Relaxed point defects in NaGaO2 (Pbca)

Each is one defect in a periodic cell, named by the atoms that it adds and removes. Nearby atoms may have rearranged, and its site needn't be the most stable one. Unless it was free, the lattice is the bulk crystal's, which may come from another functional.

One O vacancy (Ga32Na32O63), relaxed in r2SCAN:
127
Lattice="-10.5839 0 0 5.2919 10.5714 0 10.5839 0 -14.8071" pbc="T T T"
O 6.133 7.598 -14.182
O 1.834 2.42 -14.145
O 7.145 2.468 -14.117
O 11.467 7.796 -14.092
Na 1.191 0.165 -13.886
Na 6.491 0.164 -13.885
Ga 3.667 2.363 -13.891
Na 11.963 5.488 -13.945
Ga 4.303 7.628 -13.91
Ga 8.984 2.398 -13.848
Na 6.947 5.373 -13.758
Ga 9.632 7.624 -13.842
O 4.201 0.604 -13.592
O 9.503 0.628 -13.578
O 3.641 5.915 -13.628
O 9.371 5.815 -13.499
O 4.095 3.234 -12.326
O 9.422 3.229 -12.266
O 3.997 8.514 -12.313
O 9.091 8.501 -12.324
Ga 4.158 5.058 -12.08
Na 0.942 2.287 -11.967
Na 6.226 2.336 -11.986
Na 6.874 7.765 -12.011
Na 12.42 7.781 -11.955
Ga 3.738 10.32 -12.032
Ga 8.981 10.317 -12.046
Ga 9.802 5.015 -11.845
O 7.24 0.136 -11.725
O 1.923 0.185 -11.722
O 5.893 5.581 -11.693
O 3.097 5.616 -10.678
O 4.579 0.242 -10.511
O -0.695 0.258 -10.487
O 8.601 5.55 -10.512
Ga 1.339 5.029 -10.339
Na -1.698 2.398 -10.202
Na 3.616 2.408 -10.228
Ga 6.852 5.048 -10.205
Na 4.401 7.575 -10.215
Na 9.458 7.765 -10.186
Ga 6.345 10.317 -10.155
Ga 11.619 10.297 -10.175
O 1.484 3.208 -9.904
O 6.714 3.226 -9.923
O 1.105 8.479 -9.896
O 6.519 8.507 -9.878
O 1.091 5.829 -8.657
O 6.274 5.887 -8.66
O -3.751 0.606 -8.639
O 1.553 0.601 -8.609
Na 3.924 5.382 -8.421
Ga 1.59 7.589 -8.355
Na -1.468 0.169 -8.333
Na 3.824 0.194 -8.329
Ga 1.028 2.369 -8.334
Ga 6.305 2.37 -8.34
Na -1.182 5.429 -8.343
Ga 6.878 7.611 -8.308
O -0.808 2.437 -8.064
O 4.475 2.442 -8.063
O 3.425 7.699 -8.082
O 8.706 7.65 -8.018
O -3.454 2.889 -6.777
O 0.799 8.112 -6.766
O 1.828 2.848 -6.742
O 6.07 8.144 -6.746
Ga -1.623 2.94 -6.49
Ga 3.659 2.937 -6.482
Na 1.176 5.122 -6.483
Na 6.402 5.131 -6.496
Ga -1.029 8.199 -6.481
Ga 4.234 8.204 -6.501
Na 1.464 10.377 -6.5
Na 6.764 10.407 -6.47
O -1.091 4.693 -6.181
O 4.141 4.71 -6.208
O 3.74 9.974 -6.191
O 9.058 9.971 -6.196
O -1.206 2.071 -4.917
O 4.11 2.072 -4.918
O -1.45 7.358 -4.898
O 3.819 7.363 -4.913
Ga -6.321 0.254 -4.639
Ga -1.047 0.254 -4.636
Na -4.282 2.862 -4.603
Na 0.973 2.887 -4.587
Ga -1.607 5.54 -4.632
Ga 3.682 5.546 -4.631
Na 1.648 8.165 -4.587
Na 6.953 8.162 -4.606
O -3.365 5.051 -4.321
O 1.922 5.07 -4.309
O 6.005 10.339 -4.302
O 0.739 10.374 -4.323
O -0.721 5.082 -3.08
O 4.582 5.069 -3.094
O -1.91 10.341 -3.094
O 3.373 10.369 -3.079
Ga 1.619 0.234 -2.767
Ga -3.681 0.275 -2.768
Na -6.944 2.879 -2.807
Na -1.663 2.902 -2.802
Ga -4.236 5.532 -2.769
Ga 1.044 5.547 -2.767
Na -0.978 8.145 -2.798
Na 4.337 8.192 -2.818
O 1.453 2.049 -2.478
O -3.83 2.089 -2.471
O -4.069 7.351 -2.509
O 1.208 7.359 -2.453
O -3.727 4.714 -1.192
O 1.55 4.68 -1.225
O -4.121 9.942 -1.195
O 1.096 9.992 -1.221
Ga 1.023 2.926 -0.915
Ga -4.253 2.953 -0.896
Na -6.751 5.12 -0.932
Na -1.44 5.159 -0.91
Ga -3.63 8.164 -0.918
Ga 1.66 8.252 -0.903
Na -1.182 10.366 -0.917
Na 4.165 10.459 -0.932
O 3.494 8.216 -0.65
O -6.088 2.877 -0.645
O -0.807 2.873 -0.639
O -1.796 8.041 -0.626

One interstitial Na atom (Ga16Na17O32), relaxed in r2SCAN with the lattice free:
65
Lattice="5.3377 -0.0297 -0.0101 -0.0593 10.7717 -0.0003 10.5884 10.7121 14.6935" pbc="T T T"
O 1.884 2.297 0.626
Na 1.466 6.004 0.721
O 0.732 8.118 0.651
Ga 3.746 2.274 0.842
Ga 4.238 7.863 0.903
Na 1.15 10.761 0.877
O 3.796 6.052 1.143
O 4.248 11.336 1.31
Na 1.818 3.772 2.298
O 4.149 3.327 2.35
O 3.822 8.612 2.545
Ga 4.347 5.181 2.687
Na 6.871 8.011 2.824
Ga 3.633 10.425 2.816
Na 5.738 12.51 2.907
O 6.124 5.649 2.992
O 7.177 10.741 3.083
O 3.413 5.464 4.276
O 4.575 11.035 4.297
Ga 6.935 5.134 4.612
Na 4.272 7.728 4.622
Na 3.6 13.434 4.588
Ga 6.304 10.42 4.695
O 6.66 14.033 4.706
O 6.399 8.615 4.995
O 6.829 11.419 6.149
O 6.395 5.939 6.156
Na 9.121 11.041 6.439
Ga 6.309 13.203 6.366
Na 9.472 5.471 6.467
Ga 6.911 7.698 6.507
O 8.743 7.697 6.749
O 9.819 13.284 6.663
O 7.154 13.78 7.902
O 6.081 8.206 8.068
Na 6.762 10.478 8.225
Ga 8.976 13.769 8.236
Ga 9.579 8.288 8.285
Na 6.439 15.994 8.321
O 9.059 10.064 8.502
O 9.516 15.506 8.619
O 9.405 12.797 9.74
O 9.136 7.438 9.868
Ga 9.559 10.978 10.027
Na 11.579 13.681 10.069
Ga 8.971 16.387 10.149
Na 12.32 8.28 10.187
O 11.323 10.513 10.337
O 12.555 15.85 10.465
O 8.645 10.503 11.558
O 9.88 15.852 11.661
Na 8.938 13.653 11.814
Ga 12.238 11.02 11.851
Na 9.593 19.104 11.935
Ga 11.638 16.331 11.992
O 12.122 12.836 12.153
O 11.741 18.161 12.269
O 11.665 10.145 13.364
O 12.118 15.431 13.553
Na 14.779 10.628 13.713
Ga 12.169 19.195 13.73
Ga 11.653 13.629 13.754
Na 14.463 15.73 13.799
O 15.145 13.429 13.948
O 13.986 19.17 14.068

One interstitial Cu atom (CuGa32Na32O64), relaxed in r2SCAN with the lattice free:
129
Lattice="10.6202 -0.0158 0.0148 5.2943 10.6654 0.0325 -10.5842 -10.6234 14.7328" pbc="T T T"
O 6.103 7.703 0.63
O 1.846 2.512 0.678
O 7.166 2.454 0.661
O 11.419 7.664 0.677
Na 6.492 0.202 0.908
Na 1.183 0.261 0.902
Ga 3.68 2.426 0.929
Ga 9 2.352 0.917
Na 6.785 5.459 0.941
Ga 4.274 7.644 0.884
Na 12.142 5.406 0.96
Ga 9.59 7.653 0.967
O 9.501 0.571 1.163
O 4.212 0.658 1.211
O 3.787 5.892 1.231
O 9.039 5.906 1.338
O 3.8 8.531 2.425
O 9.408 3.157 2.538
O 4.108 3.28 2.514
O 9.124 8.604 2.478
Ga 9.007 -0.349 2.675
Ga 3.697 -0.238 2.738
Na 6.22 2.452 2.741
Ga 9.61 4.971 2.813
Ga 4.301 5.096 2.813
Na 12.315 7.622 2.828
Na 6.938 7.764 2.762
Na 1.051 2.5 2.872
O 1.938 0.249 3.058
O 7.278 0.253 3.065
O 11.369 5.446 3.132
O 6.086 5.558 3.135
O -0.752 0.057 4.249
O 4.604 0.191 4.293
Na 8.483 1.868 4.317
O 3.398 5.654 4.324
Na -1.011 -2.786 4.542
Na 4.309 -2.796 4.545
O 8.789 5.335 4.495
Ga 1.035 -0.289 4.564
Ga 6.367 -0.286 4.59
Na 3.811 2.459 4.632
Ga 1.662 5.098 4.688
Ga 6.904 5.063 4.71
O 1.219 -2.104 4.835
O 6.524 -2.1 4.862
O 6.609 3.246 4.907
O 1.652 3.268 4.976
Cu 9.457 3.887 5.523
O 6.995 0.628 6.077
O 1.466 0.544 6.157
O 1.163 5.996 6.232
O 6.502 5.995 6.249
Na 3.757 0.075 6.433
Ga -3.645 -2.884 6.455
Ga 1.63 -2.865 6.46
Na -1.367 0.127 6.465
Ga 1.132 2.334 6.464
Ga 6.347 2.33 6.496
Na 4.158 5.649 6.492
O -1.815 -2.773 6.711
O 3.459 -2.581 6.705
O -0.758 2.496 6.682
Na 4.235 -4.644 6.783
O 4.531 2.279 6.83
O 0.819 -2.339 8.022
O 6.119 -2.322 8.001
O 1.876 2.766 8.087
O 7.19 2.843 8.058
Na -4.025 -5.62 8.274
Na 1.19 -5.56 8.3
Ga -1.008 -2.309 8.305
Ga 4.299 -2.206 8.327
Na 6.818 -0.065 8.309
Ga 9.016 2.979 8.336
Na 1.509 -0.078 8.359
Ga 3.716 2.92 8.351
O -1.116 -5.948 8.537
O 4.271 -5.939 8.6
O -1.549 -0.56 8.632
O 3.77 -0.48 8.667
O -1.456 -3.245 9.823
O 3.844 -3.222 9.795
O -1.154 2.114 9.874
O 4.142 2.155 9.975
Ga -1.581 -5.067 10.101
Ga 3.739 -5.041 10.128
Na 1.697 -2.352 10.178
Na -3.579 -2.311 10.151
Ga -1.018 0.294 10.178
Ga 4.294 0.337 10.232
Na 1.029 2.881 10.232
Na 6.336 2.899 10.253
O -3.327 -5.583 10.445
O 1.987 -5.557 10.441
O 0.74 -0.185 10.499
O 6.059 -0.159 10.501
O -5.988 -5.458 11.661
O -0.683 -5.504 11.651
O -1.909 -0.22 11.704
O 3.385 -0.234 11.725
Na -6.932 -7.676 11.946
Na 4.348 -2.452 11.928
Na -0.974 -2.437 11.94
Na -1.703 -7.623 11.987
Ga -4.21 -5.029 11.964
Ga 1.081 -5.04 11.965
Ga -3.656 0.294 12.033
Ga 1.629 0.265 12.051
O -4.055 -3.207 12.231
O 1.215 -3.224 12.25
O -3.823 -8.582 12.298
O 1.548 -8.571 12.312
O -3.684 -5.906 13.502
O 1.592 -5.897 13.515
O -4.141 -0.593 13.576
O 1.122 -0.624 13.587
Ga -4.246 -7.651 13.83
Ga 1.072 -7.652 13.835
Na -6.761 -5.428 13.799
Na -1.417 -5.414 13.848
Ga -3.637 -2.368 13.824
Ga 1.639 -2.394 13.844
Na 4.178 -0.243 13.841
Na -1.163 -0.205 13.87
O -6.075 -7.664 14.106
O -0.758 -7.688 14.114
O -1.807 -2.494 14.112
O 3.478 -2.494 14.07

One interstitial Co atom (CoGa32Na32O64, net moment 1.5 μB), relaxed in r2SCAN with the lattice free:
129
Lattice="10.6455 -0.0167 0.0007 5.3059 10.6064 -0.0179 -10.628 -10.6231 14.8148" pbc="T T T"
O 1.831 2.416 0.639
O 6.059 7.774 0.594
O 11.448 7.801 0.64
O 7.165 2.409 0.66
Na 1.193 0.132 0.896
Na 6.515 0.066 0.915
Ga 9.025 2.297 0.888
Ga 3.664 2.368 0.899
Na 12.013 5.504 0.912
Ga 4.196 7.643 0.9
Ga 9.611 7.688 0.893
O 4.249 0.625 1.212
O 9.555 0.562 1.208
O 9.203 5.894 1.22
O 3.589 5.932 1.275
Na 7.266 4.501 1.63
O 9.366 3.263 2.439
O 4.139 3.237 2.452
O 3.885 8.518 2.488
O 9.135 8.535 2.459
Ga 3.706 -0.254 2.746
Na 6.984 7.63 2.733
Ga 9.055 -0.295 2.772
Na 0.926 2.362 2.798
Ga 4.243 5.052 2.753
Ga 9.681 5.062 2.805
Na 12.344 7.687 2.804
Na 6.07 2.08 2.896
O 7.28 0.12 3.069
O 1.952 0.233 3.066
O 11.412 5.524 3.125
O 5.987 5.562 3.133
O 4.651 0.273 4.248
O -0.691 0.253 4.284
O 8.67 5.504 4.281
O 3.402 5.45 4.351
Na -0.905 -2.983 4.572
Na 4.294 -2.89 4.572
Ga 1.06 -0.273 4.601
Ga 6.377 -0.317 4.62
Na 3.604 2.449 4.588
Na 8.934 2.389 4.574
Ga 1.636 5.026 4.665
Ga 6.9 5.039 4.652
O 1.233 -2.09 4.875
O 6.467 -2.125 4.917
O 1.414 3.21 4.886
O 6.751 3.212 4.867
O 6.9 0.587 6.133
O 1.563 0.584 6.153
O 1.119 5.886 6.208
O 6.435 5.909 6.202
Na 3.84 0.144 6.421
Ga 6.342 2.336 6.444
Ga -3.688 -2.947 6.486
Ga 1.653 -2.925 6.471
Na -1.475 0.137 6.453
Ga 1.009 2.334 6.456
Na 4.143 5.493 6.493
Na 9.463 5.488 6.454
O 3.485 -2.86 6.728
O -1.847 -2.849 6.71
O -0.821 2.399 6.736
O 4.513 2.385 6.731
O 0.818 -2.363 8.013
O 6.136 -2.418 8.043
O 7.167 2.834 8.018
O 1.847 2.851 8.014
Na -4.155 -5.513 8.35
Na 1.202 -5.521 8.342
Ga -1.011 -2.353 8.281
Ga 4.302 -2.357 8.306
Na 1.527 -0.137 8.309
Na 6.774 -0.12 8.275
Ga 3.681 2.92 8.289
Ga 9.001 2.919 8.296
O -1.082 -5.934 8.608
O 4.196 -5.917 8.605
O -1.604 -0.621 8.627
O 3.798 -0.59 8.586
O -1.416 -3.259 9.835
O 3.794 -3.233 9.846
O -1.204 2.082 9.872
O 4.076 2.075 9.88
Ga -1.601 -5.066 10.147
Ga 3.693 -5.045 10.15
Na -3.473 -2.189 10.094
Ga -1.051 0.265 10.15
Ga 4.275 0.262 10.148
Na 1.66 -2.378 10.192
Na 1.024 2.806 10.181
Na 6.298 2.821 10.182
O 6.059 -0.129 10.44
O -3.34 -5.625 10.491
O 1.961 -5.597 10.515
O 0.726 -0.172 10.453
O -0.727 -5.51 11.71
O -6.031 -5.435 11.702
O -1.951 -0.251 11.675
O 3.384 -0.262 11.675
Ga -4.261 -4.969 11.934
Na -1.688 -7.671 11.974
Na -7.012 -7.631 11.951
Ga 1.041 -5.065 12.021
Na -1 -2.454 11.959
Na 4.369 -2.461 11.953
Ga -3.698 0.28 12.002
Ga 1.635 0.252 12.001
O -3.971 -3.139 12.067
O -3.82 -8.537 12.337
O 1.508 -8.533 12.326
O 1.189 -3.245 12.291
O -4.217 -0.617 13.531
O 1.122 -0.601 13.547
O -3.773 -5.924 13.557
O 1.503 -5.909 13.6
Ga -3.608 -2.354 13.736
Na 4.155 -0.22 13.835
Na -1.14 -0.119 13.825
Ga -4.316 -7.723 13.901
Ga 1.032 -7.686 13.887
Na -6.884 -5.468 13.891
Na -1.432 -5.478 13.886
Ga 1.618 -2.368 13.852
O -6.144 -7.751 14.13
O -0.809 -7.772 14.14
O 3.449 -2.446 14.136
O -1.798 -2.347 14.144
Co -4.26 -4.485 14.597

One interstitial Be atom (BeGa32Na32O64), relaxed in r2SCAN with the lattice free:
129
Lattice="-10.574 -0.0188 0.0276 5.2681 -10.6154 0.0021 10.5162 -10.6269 14.8296" pbc="T T T"
O 1.827 -8.253 0.649
O -3.491 -8.274 0.666
O -4.48 -2.888 0.712
O 0.769 -2.735 0.683
Ga 3.661 -8.301 0.912
Na 1.447 -4.997 0.938
Ga -1.068 -2.88 0.914
Na -4.128 -10.543 0.988
Na 1.111 -10.498 0.967
Ga -1.67 -8.262 0.981
Na -3.841 -5.144 0.953
Ga -6.314 -2.976 0.968
O 4.181 -10.054 1.228
O -6.834 -4.742 1.217
O -1.551 -4.659 1.186
O -1.12 -10.009 1.314
O 4.082 -7.398 2.46
O -1.233 -7.33 2.501
O -6.74 -2.111 2.549
O -1.466 -2.087 2.533
Ga -1.601 -10.908 2.848
Ga 3.652 -10.885 2.783
Na -4.358 -8.288 2.839
Na 0.925 -8.247 2.8
Ga -6.353 -5.599 2.776
Ga -1.073 -5.509 2.759
Na -3.64 -2.899 2.86
Na 1.584 -2.814 2.868
O -3.375 -10.469 3.145
O 1.886 -10.433 3.092
O -4.604 -5.084 3.091
O 0.688 -5.045 3.078
O 4.553 -10.349 4.297
O 3.336 -5.114 4.293
O -1.971 -5.036 4.304
O -0.725 -10.393 4.387
Na -0.977 -13.586 4.648
Na -1.628 -8.157 4.584
Na 3.536 -8.208 4.577
Ga -3.715 -5.578 4.621
Ga 1.574 -5.607 4.592
Na 4.183 -13.489 4.675
Ga 1.049 -10.858 4.679
Ga 6.293 -10.853 4.658
O -3.817 -7.397 4.887
O 1.384 -7.407 4.895
O 1.175 -12.681 4.981
O 6.357 -12.664 5.01
O 1.685 -9.942 6.139
O 6.761 -9.968 6.21
O 1.116 -4.752 6.155
O -4.299 -4.739 6.16
Ga 1.5 -13.625 6.526
Ga 6.869 -13.624 6.491
Na -1.529 -10.399 6.528
Na 3.928 -10.31 6.46
Ga 1 -8.248 6.53
Ga 6.302 -8.168 6.46
Na -1.16 -5.259 6.457
Na 4.027 -5.189 6.484
O 4.468 -8.065 6.707
O -0.837 -7.989 6.702
O 8.677 -13.408 6.818
O 3.326 -13.572 6.864
O -3.476 -7.59 8.024
O 1.841 -7.61 8.047
O 6.051 -13.326 8.122
O 0.68 -13.135 8.115
Na 1.822 -11.095 8.125
Na 6.459 -11.03 8.145
Na 6.417 -16.019 8.337
Ga -1.649 -7.602 8.32
Ga 3.665 -7.619 8.308
Na 1.085 -16.019 8.367
Ga 4.237 -13.126 8.39
Ga 9.428 -12.979 8.453
O 4.043 -11.263 8.574
O 4.151 -16.466 8.69
O 9.416 -16.482 8.67
O 8.554 -11.371 9.079
Ga -0.354 -10.122 9.21
O 4.208 -8.552 9.808
O -1.324 -8.582 9.851
O 9.138 -13.896 10.017
O 3.789 -13.848 10.02
Ga 4.371 -10.342 10.131
Na 6.336 -7.668 10.197
Na 0.87 -7.545 10.237
Ga 3.617 -15.689 10.269
Ga 8.936 -15.708 10.267
Na 6.823 -13.473 10.256
Na 1.487 -13.259 10.273
Be 7.891 -10.864 10.371
O 7.122 -16.015 10.544
O 6.238 -10.732 10.483
O 1.826 -16.052 10.556
O 0.663 -11.057 10.588
O 3.481 -10.721 11.691
O 4.506 -16.288 11.762
O 9.801 -16.287 11.775
O 8.413 -10.729 11.802
Na 9.679 -12.68 11.897
Na 3.632 -18.709 12.011
Na 9.008 -18.526 12.018
Ga 1.629 -10.376 11.968
Ga 6.227 -15.716 12.135
Ga 11.515 -15.678 12.112
Na 4.218 -12.98 12.112
O 6.72 -19.171 12.288
Ga 6.691 -10.286 12.316
O 11.797 -19.096 12.391
O 1.061 -13.88 12.433
O 6.319 -13.897 12.434
O 1.211 -11.179 13.599
O 6.716 -16.591 13.671
O 12.018 -16.496 13.687
O 6.087 -11.282 13.684
Ga 6.259 -18.382 13.901
Na 3.743 -16.253 13.924
Na 8.993 -16.142 13.902
Na 9.468 -10.701 13.862
Ga 11.478 -18.236 13.995
Ga 1.552 -12.978 13.952
Ga 6.809 -12.991 13.955
Na 3.856 -10.787 14.002
O 4.419 -18.53 14.163
O 3.374 -13.074 14.241
O 8.641 -12.917 14.188
O 9.655 -18.358 14.251

One interstitial S atom (Ga32Na32O64S), relaxed in r2SCAN with the lattice free:
129
Lattice="-10.6879 -0.0275 -0.0088 5.3165 -10.6221 -0.0007 -10.6485 10.6154 14.763" pbc="T T T"
O -4.086 -8.525 0.453
O 1.866 -8.379 0.558
O -4.55 -2.772 0.637
O 0.817 -2.716 0.671
Ga 3.698 -8.304 0.827
Na -3.829 -4.95 0.909
Ga -6.385 -2.911 0.904
Ga -1.017 -2.892 0.926
Na -9.587 -0.122 0.927
Na -4.11 0.034 0.939
Na 1.455 -5.022 0.952
Ga -1.113 -8.285 1.07
O -6.905 -4.684 1.157
O -1.422 -4.686 1.182
O -6.342 0.519 1.284
O -1.12 0.575 1.261
S -3.168 -7.514 1.427
O -6.668 -7.377 2.379
O -0.45 -7.287 2.456
O -6.753 -2.123 2.528
O -1.457 -2.096 2.542
Ga -6.389 -5.561 2.695
Ga -0.883 -5.523 2.738
Na 1.501 -8.221 2.844
Na -9.015 -2.704 2.834
Na -3.748 -2.727 2.83
Ga -6.951 -0.309 2.813
Ga -1.622 -0.282 2.826
Na -10.129 1.934 3.003
O -4.692 -4.93 3.09
O -8.765 -0.028 3.073
O -3.398 0.117 3.129
O 0.744 -4.773 3.207
O -1.946 -5.347 4.235
O -7.24 -5.231 4.312
O -11.349 0.311 4.275
O -6.095 0.258 4.335
Na -6.934 2.588 4.428
Ga -3.763 -5.626 4.521
Ga -9.041 -5.54 4.627
Na -6.263 -3.059 4.591
Na -0.87 -3.102 4.57
Ga -9.629 -0.307 4.687
Ga -4.345 -0.239 4.673
Na -12.21 2.748 4.672
O -9.378 3.197 4.838
O -3.772 3.289 4.921
O -9.538 -2.1 5.009
O -4.196 -2.052 4.972
O -4.182 -4.761 6.11
O -9.601 -4.746 6.189
O -9.117 0.615 6.191
O -3.843 0.651 6.208
Na -1.206 -5.255 6.432
Na -12.223 0.239 6.41
Na -6.471 -5.211 6.492
Ga -9.05 -3.01 6.525
Ga -3.683 -3.005 6.454
Na -6.826 0.308 6.47
Ga -9.647 2.377 6.468
Ga -4.297 2.438 6.462
O -1.85 -2.958 6.724
O -6.14 2.578 6.674
O -7.215 -3.011 6.766
O -11.477 2.437 6.773
O -4.526 -2.553 8.038
O -8.799 2.937 8.003
O -14.155 2.956 8.009
O -9.888 -2.524 8.094
Ga -11.733 -2.415 8.279
Ga -6.361 -2.427 8.291
Na -9.208 -0.258 8.285
Na -3.856 -0.278 8.274
Ga -12.333 2.955 8.314
Ga -6.971 2.985 8.274
Na -14.873 5.2 8.339
Na -9.446 5.205 8.311
O -6.891 -0.66 8.537
O -12.243 -0.64 8.527
O -6.455 4.734 8.633
O -11.709 4.674 8.664
O -11.912 2.031 9.845
O -6.496 2.036 9.777
O -6.762 -3.257 9.9
O -12.218 -3.226 9.87
Ga -11.757 0.214 10.089
Ga -6.388 0.22 10.082
Na -15.065 2.938 10.111
Na -9.814 2.995 10.113
Na -3.725 -2.493 10.206
Na -8.937 -2.421 10.208
Ga -12.267 5.551 10.188
Ga -6.97 5.614 10.166
O -10.009 -0.296 10.424
O -4.64 -0.296 10.412
O -14.044 5.106 10.468
O -8.715 5.08 10.515
O -7.322 -0.263 11.595
O -12.655 -0.21 11.648
O -11.399 5.02 11.732
O -16.722 5.082 11.661
Na -7.145 2.991 11.761
Ga -14.433 0.217 11.917
Ga -9.072 0.255 11.911
Na -16.942 8.288 11.948
Na -12.358 2.771 11.957
Ga -14.965 5.57 11.991
Na -11.617 8.241 12.002
O -14.6 2.046 12.142
O -9.203 2.078 12.136
Ga -9.645 5.527 12.053
O -9.478 7.34 12.327
O -14.793 7.374 12.299
O -14.984 -0.632 13.45
O -9.577 -0.574 13.479
O -14.554 4.635 13.536
Ga -15.226 2.918 13.613
O -9.12 4.659 13.592
Na -11.847 -0.052 13.824
Na -6.566 -0.094 13.785
Ga -9.546 2.857 13.77
Na -17.544 5.115 13.804
Ga -19.7 8.27 13.816
Ga -14.356 8.307 13.826
O -17.04 2.801 13.907
Na -12.208 4.878 13.922
O -11.368 2.649 14.064
O -17.872 8.266 14.118
O -12.534 8.274 14.157
